Relaxed point defects in MgTiHf2N4 (P-3m1)

Each is one defect in a periodic cell, named by the atoms that it adds and removes. Nearby atoms may have rearranged, and its site needn't be the most stable one. Unless it was free, the lattice is the bulk crystal's, which may come from another functional.

One interstitial H atom (HHf18Mg9N36Ti9), relaxed in r2SCAN with the lattice free:
73
Lattice="-0.0115 -0.0066 7.6166 9.3824 5.4169 -0.0189 -9.3948 5.4385 0.0094" pbc="T T T"
Ti 1.626 2.479 0.035
Ti -1.559 2.707 0.017
Ti -0.164 5.579 0.035
N -1.572 0.913 1.226
N -3.119 3.593 1.226
N 0.015 3.616 1.171
N 3.131 3.581 1.191
N -7.801 6.314 1.243
N -4.708 6.336 1.223
N 1.543 6.332 1.191
N 4.727 6.336 1.201
N -1.569 6.353 1.233
N -0.003 9.021 1.214
N 3.135 9.027 1.18
N -3.133 9.05 1.19
Hf 1.55 4.502 2.446
Mg -3.123 1.804 2.498
Hf -0.009 1.815 2.489
Hf -4.695 4.512 2.472
Hf -1.557 4.495 2.489
Hf 4.701 4.514 2.46
Mg -6.246 7.227 2.506
Hf -3.134 7.242 2.471
Mg -0.001 7.244 2.496
Hf 3.136 7.225 2.46
Hf -1.576 9.944 2.462
Hf 1.569 9.931 2.461
N -4.686 2.71 3.797
N -1.554 2.71 3.809
N 1.573 2.708 3.794
N -6.253 5.418 3.795
N -3.134 5.423 3.803
N 0.008 5.419 3.794
N 3.124 5.411 3.789
N 6.262 5.414 3.778
N -4.688 8.134 3.788
N -1.57 8.142 3.785
N 1.564 8.139 3.779
N -0.007 10.84 3.793
Hf -1.558 0.906 5.126
Mg -6.248 3.619 5.117
Hf -3.118 3.608 5.126
Mg 0.006 3.611 5.131
Hf 3.179 3.58 5.073
Hf -7.813 6.324 5.12
Hf -4.704 6.327 5.133
Hf -1.566 6.338 5.11
Hf 4.71 6.326 5.098
Hf 1.566 6.374 5.073
Mg -3.126 9.045 5.107
Hf -0.009 9.029 5.124
N 1.577 4.518 6.32
N -3.12 1.806 6.397
N 0.021 1.805 6.384
N -7.803 4.508 6.378
N -4.706 4.496 6.379
N -1.55 4.526 6.384
N 4.714 4.501 6.354
N 7.8 4.504 6.36
N -6.256 7.219 6.392
N -0.013 7.239 6.382
N 3.131 7.243 6.354
N -3.134 7.254 6.369
H 1.458 4.449 7.34
Ti -4.676 2.698 7.611
Ti -6.262 5.427 7.596
Mg -3.162 5.418 7.603
Ti 6.257 5.429 7.593
Mg 3.205 5.457 7.583
Ti -4.712 8.13 7.604
Ti -1.567 8.13 7.586
Ti 1.548 8.121 7.595
Mg -0.025 10.819 7.593
